Relaxed structures: Pm-3n Nb3Te(110) on Im-3m W(110)

2 cells of Nb3Te(110) on 11 of W(110), with [001] along [1-13]; the film is strained by −0.3% and −0.3% in the plane and +0.4% along its normal. The learned potential PET-MAD placed the film on the substrate, for up to three pairs of terminations. DFT then relaxed up to 6 Å on each side of the interface, with the rest of the substrate held and the rest of the film rigid, and the same atoms of each slab alone.

The interface (48 Nb, 16 Te and 66 W atoms), relaxed in r2SCAN+rVV10:
130
Lattice="0.9119 5.1584 0 -14.5901 2.5792 0 0 0 40.32" pbc="T T F"
W -7.294 1.292 6.721
W -4.559 1.292 6.721
W -1.823 1.292 6.721
W -13.677 3.871 6.721
W -10.942 3.871 6.721
W -8.206 3.871 6.721
W -5.47 3.871 6.721
W -2.735 3.871 6.721
W 0.001 3.872 6.721
W -11.854 6.451 6.721
W -9.118 6.451 6.721
W 0.001 0.001 8.872
W -11.853 2.58 8.872
W -9.118 2.58 8.872
W -6.382 2.58 8.872
W -3.646 2.58 8.872
W -0.911 2.58 8.872
W -12.765 5.16 8.872
W -10.029 5.16 8.872
W -7.294 5.16 8.872
W -4.558 5.16 8.872
W -1.822 5.16 8.872
W -7.295 1.29 11.1
W -4.559 1.29 11.1
W -1.824 1.29 11.1
W -13.678 3.869 11.1
W -10.943 3.869 11.1
W -8.207 3.869 11.1
W -5.471 3.869 11.1
W -2.736 3.869 11.1
W 0 3.869 11.1
W -11.854 6.448 11.1
W -9.119 6.448 11.1
W -11.859 2.588 13.344
W -9.125 2.594 13.334
W -6.393 2.579 13.317
W -3.64 2.572 13.319
W -0.903 2.565 13.342
W -4.566 5.146 13.308
W -1.814 5.15 13.338
W -10.036 5.177 13.342
W -7.305 5.169 13.325
W -12.771 5.158 13.356
W -13.676 7.732 13.352
W -4.577 1.25 15.501
W -2.708 3.825 15.538
W -5.503 3.858 15.508
W -1.826 1.234 15.591
W -7.305 1.32 15.564
W -0.018 3.841 15.606
W -13.689 3.873 15.604
W -10.924 3.916 15.581
W -8.193 3.917 15.567
W -11.871 6.455 15.593
W -9.103 6.482 15.572
W -3.752 2.396 17.608
W -4.547 5.004 17.615
W -11.821 2.652 17.69
W -9.024 2.761 17.847
W -9.943 5.341 17.839
W -0.966 2.501 17.854
W -6.402 2.671 17.868
W -12.813 5.1 17.924
W 0.817 5.082 17.866
W -7.207 5.324 17.853
W -1.873 5.074 17.983
Nb -5.542 1.03 19.837
Nb -3.055 3.119 19.851
Nb -10.561 3.715 19.865
Nb -12.027 6.893 19.871
Nb -0.24 3.615 20.395
Nb -7.613 4.502 20.445
Nb -0.726 1.046 20.476
Nb -8.206 1.956 20.451
Nb -12.42 4.29 21.538
Nb -2.757 5.418 21.495
Nb -5.041 3.087 21.593
Nb -10.132 6.458 21.556
Te -2.258 2.607 22.503
Te -9.631 3.726 22.52
Te -5.61 5.768 22.499
Te -12.903 7.067 22.52
Nb -6.9 3.321 23.421
Nb -14.182 4.636 23.421
Nb -1 5.029 23.41
Nb -8.325 6.171 23.411
Nb -3.962 4.184 24.348
Nb -4.388 1.599 24.351
Nb -11.721 2.83 24.352
Nb -11.255 5.411 24.362
Nb -1.453 2.368 25.284
Nb -8.748 3.657 25.284
Nb -6.465 5.914 25.283
Nb -13.76 7.204 25.283
Te -6.012 3.174 26.218
Te -13.307 4.463 26.218
Te -1.907 5.108 26.217
Te -9.202 6.397 26.217
Nb -3.275 2.691 27.15
Nb -10.57 3.98 27.15
Nb -4.643 5.591 27.151
Nb -11.938 6.881 27.151
Nb -0.768 0.918 28.081
Nb -8.063 2.207 28.081
Nb -0.311 3.497 28.081
Nb -7.606 4.786 28.081
Nb -5.1 3.014 29.018
Nb -12.395 4.303 29.018
Nb -2.818 5.27 29.016
Nb -10.114 6.56 29.016
Te -2.363 2.532 29.922
Te -9.658 3.821 29.922
Te -5.555 5.755 29.922
Te -12.85 7.044 29.922
Nb 0.332 2.054 30.889
Nb -6.964 3.344 30.889
Nb -0.952 4.943 30.892
Nb -8.248 6.233 30.892
Nb -4.415 1.565 31.727
Nb -11.71 2.854 31.727
Nb -3.961 4.144 31.726
Nb -11.256 5.433 31.726
Nb -1.536 2.381 32.672
Nb -8.831 3.67 32.672
Nb -6.38 5.902 32.671
Nb -13.675 7.191 32.671
Te -5.999 3.169 33.652
Te -13.294 4.458 33.652
Te -1.924 5.106 33.651
Te -9.219 6.396 33.651

The strained slab of Pm-3n Nb3Te(110) alone (48 Nb and 16 Te atoms), relaxed in r2SCAN+rVV10:
64
Lattice="0.9119 5.1584 0 -14.5901 2.5792 0 0 0 26.88" pbc="T T F"
Nb -3.07 2.642 6.542
Nb -10.367 3.933 6.543
Nb -4.889 5.621 6.542
Nb -12.179 6.914 6.543
Nb -0.785 0.915 7.458
Nb -8.08 2.204 7.458
Nb -0.331 3.494 7.458
Nb -7.625 4.783 7.458
Nb -5.062 2.999 8.049
Nb -2.893 5.276 8.049
Nb -12.357 4.289 8.052
Nb -10.188 6.565 8.052
Te -2.398 2.528 9.236
Te -9.693 3.817 9.236
Te -5.557 5.746 9.236
Te -12.853 7.036 9.236
Nb -6.91 3.326 10.088
Nb -14.206 4.615 10.088
Nb -1.045 4.949 10.087
Nb -8.34 6.238 10.088
Nb -4.434 1.558 11.034
Nb -11.729 2.848 11.034
Nb -3.978 4.137 11.034
Nb -11.273 5.427 11.035
Nb -1.471 2.365 11.974
Nb -8.766 3.654 11.974
Nb 0.811 4.621 11.973
Nb -6.484 5.911 11.973
Te -6.031 3.171 12.908
Te -13.326 4.46 12.908
Te -1.925 5.105 12.907
Te -9.22 6.394 12.907
Nb -3.294 2.688 13.84
Nb -10.589 3.977 13.84
Nb -4.662 5.588 13.841
Nb -11.957 6.878 13.841
Nb -0.786 0.914 14.771
Nb -8.081 2.204 14.771
Nb -0.33 3.493 14.772
Nb -7.625 4.783 14.772
Nb -5.118 3.01 15.709
Nb -12.413 4.3 15.709
Nb -2.837 5.267 15.707
Nb -10.132 6.557 15.707
Te -2.382 2.529 16.612
Te -9.677 3.818 16.612
Te -5.574 5.752 16.612
Te -12.869 7.041 16.612
Nb 0.313 2.051 17.58
Nb -6.982 3.341 17.58
Nb -0.971 4.94 17.582
Nb -8.266 6.229 17.582
Nb -4.433 1.562 18.417
Nb -11.728 2.851 18.417
Nb -3.979 4.141 18.416
Nb -11.274 5.43 18.416
Nb -1.555 2.377 19.362
Nb -8.85 3.667 19.362
Nb -6.398 5.899 19.361
Nb -13.693 7.188 19.361
Te -6.017 3.166 20.342
Te -13.312 4.455 20.342
Te -1.942 5.103 20.341
Te -9.238 6.393 20.341

The interface (48 Nb, 16 Te and 66 W atoms), relaxed in r2SCAN+rVV10:
130
Lattice="0.9119 5.1584 0 -14.5901 2.5792 0 0 0 40.96" pbc="T T F"
W -7.294 1.292 6.739
W -4.559 1.292 6.739
W -1.823 1.292 6.739
W -13.677 3.871 6.739
W -10.942 3.871 6.739
W -8.206 3.871 6.739
W -5.47 3.871 6.739
W -2.735 3.871 6.739
W 0.001 3.872 6.739
W -11.854 6.451 6.739
W -9.118 6.451 6.739
W 0.001 0.001 8.89
W -11.853 2.58 8.89
W -9.118 2.58 8.89
W -6.382 2.58 8.89
W -3.646 2.58 8.89
W -0.911 2.58 8.89
W -12.765 5.16 8.89
W -10.029 5.16 8.89
W -7.294 5.16 8.89
W -4.558 5.16 8.89
W -1.822 5.16 8.89
W -7.295 1.29 11.118
W -4.559 1.29 11.118
W -1.824 1.29 11.118
W -13.678 3.869 11.118
W -10.943 3.869 11.118
W -8.207 3.869 11.118
W -5.471 3.869 11.118
W -2.736 3.869 11.118
W 0 3.869 11.118
W -11.854 6.448 11.118
W -9.119 6.448 11.118
W -9.13 2.584 13.346
W -6.382 2.587 13.341
W -7.297 5.164 13.346
W 0.002 0.01 13.364
W -11.859 2.589 13.359
W -3.644 2.584 13.353
W -0.909 2.585 13.357
W -12.766 5.166 13.365
W -10.041 5.167 13.36
W -4.555 5.165 13.351
W -1.82 5.162 13.357
W -7.298 1.308 15.552
W -4.556 1.303 15.578
W -1.826 1.313 15.597
W -13.675 3.881 15.612
W -10.95 3.878 15.607
W -8.211 3.876 15.558
W -5.461 3.872 15.573
W -2.733 3.881 15.591
W 0.006 3.878 15.587
W -11.859 6.463 15.615
W -9.14 6.462 15.581
W -7.311 5.176 17.714
W -0.02 0.043 17.835
W -9.096 2.604 17.772
W -6.37 2.581 17.799
W -0.912 2.643 17.803
W -4.557 5.135 17.768
W -10.012 5.167 17.831
W -1.819 5.201 17.782
W -11.844 2.59 17.86
W -3.685 2.609 17.901
W -12.735 5.195 17.86
Nb -7.821 3.781 19.994
Nb -8.942 6.436 20.003
Nb -2.262 1.76 20.073
Nb -0.18 3.981 20.101
Te -5.939 6.068 20.091
Nb -10.831 3.801 20.154
Te -13.732 3.857 20.183
Nb -3.26 4.961 20.169
Nb -11.805 6.368 20.279
Nb -4.967 2.913 20.749
Nb -8.333 2.175 22.211
Nb -1.001 0.863 22.276
Nb -2.075 3.711 22.262
Nb -9.383 4.94 22.278
Te -3.764 1.33 22.918
Te -11.06 2.567 22.946
Te -6.685 4.477 23.062
Te -13.976 5.844 23.073
Nb -4.034 4.057 24.021
Nb -11.345 5.323 24.034
Nb -6.398 1.779 24.076
Nb -13.679 3.132 24.106
Nb -1.593 2.287 24.933
Nb -8.42 6.176 24.948
Nb -8.889 3.588 24.957
Nb -1.126 4.875 24.968
Nb -4.527 1.485 25.881
Nb -11.822 2.775 25.881
Nb -5.898 4.387 25.882
Nb -13.193 5.676 25.882
Te 0.031 0.679 26.815
Te -7.264 1.968 26.815
Te -3.162 3.903 26.815
Te -10.457 5.193 26.815
Nb -2.705 1.162 27.749
Nb -10 2.452 27.749
Nb -0.425 3.42 27.748
Nb -7.72 4.71 27.748
Nb -5.213 2.937 28.678
Nb -12.508 4.226 28.678
Nb -4.756 5.516 28.679
Nb -12.051 6.805 28.679
Nb -0.867 0.839 29.631
Nb -8.162 2.129 29.631
Nb -2.253 3.743 29.615
Nb -9.548 5.033 29.615
Te -3.626 1.327 30.504
Te -10.921 2.616 30.504
Te 0.488 3.261 30.49
Te -6.807 4.55 30.49
Nb -4.122 4.073 31.507
Nb -11.417 5.362 31.507
Nb -6.314 1.803 31.596
Nb -13.609 3.093 31.596
Nb -1.556 2.299 32.299
Nb -8.851 3.588 32.299
Nb -1.104 4.869 32.3
Nb -8.399 6.159 32.3
Nb -5.962 4.398 33.189
Nb -13.257 5.687 33.189
Nb -4.336 1.45 33.265
Nb -11.631 2.739 33.265
Te -3.155 3.896 34.282
Te -10.45 5.186 34.282

The strained slab of Pm-3n Nb3Te(110) alone (48 Nb and 16 Te atoms), relaxed in r2SCAN+rVV10:
64
Lattice="0.9119 5.1584 0 -14.5901 2.5792 0 0 0 28" pbc="T T F"
Te -0.018 0.776 6.549
Te -7.314 2.066 6.549
Nb -2.813 1.265 7.602
Nb -10.108 2.554 7.602
Nb -0.215 3.47 7.552
Nb -7.51 4.76 7.552
Nb -5.241 3.018 8.509
Nb -12.536 4.307 8.509
Nb -4.782 5.62 8.509
Nb -12.077 6.91 8.509
Nb -2.244 3.83 9.176
Nb -9.539 5.12 9.176
Nb -0.958 0.943 9.318
Nb -8.253 2.232 9.318
Te -3.636 1.416 10.288
Te -10.931 2.706 10.288
Te 0.449 3.354 10.301
Te -6.846 4.643 10.301
Nb -6.389 1.903 11.2
Nb -13.684 3.192 11.2
Nb -4.075 4.154 11.171
Nb -11.37 5.443 11.171
Nb -1.584 2.38 12.129
Nb -8.879 3.67 12.129
Nb -1.127 4.965 12.129
Nb -8.422 6.255 12.129
Nb -4.538 1.576 13.064
Nb -11.833 2.865 13.064
Nb -5.909 4.477 13.065
Nb -13.204 5.767 13.065
Te 0.021 0.77 13.998
Te -7.274 2.059 13.998
Te -3.173 3.994 13.999
Te -10.468 5.284 13.999
Nb -2.716 1.253 14.932
Nb -10.011 2.543 14.932
Nb -0.436 3.511 14.931
Nb -7.731 4.8 14.931
Nb -5.223 3.027 15.862
Nb -12.518 4.317 15.862
Nb -4.767 5.606 15.862
Nb -12.062 6.896 15.862
Nb -0.877 0.93 16.814
Nb -8.172 2.22 16.814
Nb -2.264 3.834 16.798
Nb -9.559 5.123 16.798
Te -3.637 1.417 17.687
Te -10.932 2.707 17.687
Te 0.477 3.352 17.673
Te -6.818 4.641 17.673
Nb -4.133 4.163 18.691
Nb -11.428 5.453 18.691
Nb -6.325 1.894 18.779
Nb -13.62 3.183 18.779
Nb -1.567 2.389 19.482
Nb -8.862 3.679 19.482
Nb -1.114 4.96 19.483
Nb -8.409 6.25 19.483
Nb -4.347 1.54 20.448
Nb -11.642 2.83 20.448
Nb -5.972 4.488 20.372
Nb -13.267 5.778 20.372
Te -3.165 3.987 21.465
Te -10.46 5.277 21.465
